Relaxed point defects in Zr2FeAl3 (P63/mmc)

Each is one defect in a periodic cell, named by the atoms that it adds and removes. Nearby atoms may have rearranged, and its site needn't be the most stable one. Unless it was free, the lattice is the bulk crystal's, which may come from another functional.

One Zr vacancy (Al24Fe8Zr15, net moment 0.3 μB), relaxed in r2SCAN:
47
Lattice="5.2743 0 8.4866 5.2743 0 -8.4866 -5.2743 9.1048 0" pbc="T T T"
Al 3.936 0.715 -6.368
Al 2.586 3.036 -6.375
Al 1.31 5.322 -6.348
Al 0 7.574 -6.337
Zr 5.274 3.026 -4.93
Zr 2.642 7.595 -4.754
Fe 5.274 0.025 -4.255
Fe 2.664 4.547 -4.284
Zr 2.64 1.524 -3.757
Zr 0 6.05 -3.713
Al 1.331 3.785 -2.184
Al 3.959 3.779 -2.178
Al 6.59 3.779 -2.178
Al 2.636 6.064 -2.152
Al 5.274 1.517 -2.146
Al -1.315 8.342 -2.121
Al 1.315 8.342 -2.121
Al 3.955 8.338 -2.141
Zr 2.529 1.581 -0.496
Zr 8.02 1.581 -0.496
Zr 0 5.92 -0.478
Zr 5.274 6.051 -0.511
Fe 5.274 0.011 -0.008
Fe 2.697 4.582 -0.025
Fe 7.851 4.582 -0.025
Fe 5.274 9.035 -0.013
Zr 5.274 3.018 0.464
Zr -2.633 7.591 0.486
Zr 2.633 7.591 0.486
Al 1.338 0.715 2.119
Al 3.958 0.763 2.099
Al 6.59 0.763 2.099
Al 2.688 3.036 2.112
Al -1.349 5.349 2.113
Al 1.349 5.349 2.113
Al 3.964 5.322 2.139
Al 0 7.584 2.09
Zr 5.274 3.027 3.71
Zr 2.632 7.595 3.732
Fe 2.61 4.547 4.202
Fe 0 9.072 4.217
Zr 2.635 1.524 4.73
Zr 0 6.05 4.723
Al 5.274 1.505 6.305
Al 3.944 3.785 6.303
Al 2.639 6.064 6.334
Al 1.319 8.338 6.346

One Fe vacancy (Al24Fe7Zr16, net moment 2.3 μB), relaxed in r2SCAN:
47
Lattice="5.2743 0 8.4866 5.2743 0 -8.4866 -5.2743 9.1048 0" pbc="T T T"
Al 3.945 0.764 -6.366
Al 2.631 3.035 -6.367
Al 1.32 5.326 -6.379
Al 0 7.582 -6.375
Zr 5.274 3.015 -4.776
Zr 2.62 7.592 -4.761
Fe 0 9.098 -4.263
Fe 2.607 4.552 -4.243
Zr 2.62 1.512 -3.726
Zr 0 6.055 -3.74
Al 5.274 1.513 -2.138
Al 1.32 3.779 -2.107
Al 3.951 3.778 -2.138
Al 6.597 3.778 -2.138
Al 2.631 6.069 -2.119
Al -1.315 8.338 -2.133
Al 1.315 8.338 -2.133
Al 3.945 8.341 -2.121
Zr 2.685 1.529 -0.517
Zr 7.863 1.529 -0.517
Zr 5.274 6.015 -0.527
Zr 0 6.073 -0.511
Fe 5.274 0 0
Fe -2.637 4.552 0
Fe 2.637 4.552 0
Zr 5.274 3.032 0.511
Zr 0 3.09 0.527
Zr -2.589 7.576 0.517
Zr 2.589 7.576 0.517
Al 1.33 0.764 2.121
Al 3.959 0.767 2.133
Al 6.589 0.767 2.133
Al 2.643 3.035 2.119
Al -1.323 5.327 2.138
Al 1.323 5.327 2.138
Al 3.954 5.326 2.107
Al 0 7.592 2.138
Zr 5.274 3.05 3.74
Zr 2.654 7.592 3.726
Fe 2.667 4.552 4.243
Fe 5.274 0.007 4.263
Zr 2.654 1.512 4.761
Zr 0 6.089 4.776
Al 5.274 1.523 6.375
Al 3.954 3.779 6.379
Al 2.643 6.069 6.367
Al 1.33 8.341 6.366

One Al vacancy (Al23Fe8Zr16), relaxed in r2SCAN:
47
Lattice="5.2743 0 8.4866 5.2743 0 -8.4866 -5.2743 9.1048 0" pbc="T T T"
Al 3.957 0.774 -6.365
Al 2.637 3.05 -6.365
Al 1.324 5.34 -6.365
Al -0.005 7.595 -6.365
Zr 2.637 7.615 -4.75
Zr 5.21 3.055 -4.737
Fe 5.285 0.022 -4.25
Fe 2.637 4.556 -4.237
Zr 2.637 1.513 -3.723
Zr -0.002 6.07 -3.743
Al 5.274 1.528 -2.122
Al 1.321 3.797 -2.104
Al 3.954 3.797 -2.104
Al 6.595 3.797 -2.138
Al 2.637 6.085 -2.131
Al -1.316 8.351 -2.122
Al 1.316 8.351 -2.121
Al 3.959 8.351 -2.121
Zr 2.637 1.532 -0.48
Zr 7.911 1.513 -0.52
Zr 0.002 6.07 -0.501
Zr 5.272 6.07 -0.501
Fe 0.01 0.023 0.007
Fe 5.264 0.023 0.007
Fe 2.637 4.551 0.005
Zr -0.065 3.055 0.495
Zr 5.339 3.055 0.495
Zr -2.637 7.615 0.507
Zr 2.637 7.599 0.511
Al 6.592 0.774 2.122
Al 1.326 0.856 2.122
Al 3.948 0.856 2.122
Al 1.334 5.222 2.122
Al 3.941 5.222 2.122
Al -1.324 5.34 2.122
Al 0.005 7.595 2.122
Zr 5.339 3.055 3.749
Zr 2.637 7.599 3.733
Fe 5.264 0.022 4.236
Fe 2.637 4.551 4.238
Zr 2.637 1.532 4.724
Zr 0.002 6.07 4.744
Al 3.954 3.797 6.348
Al 5.274 1.528 6.365
Al 2.637 6.085 6.374
Al 1.316 8.351 6.364
Fe 2.637 4.556 8.481
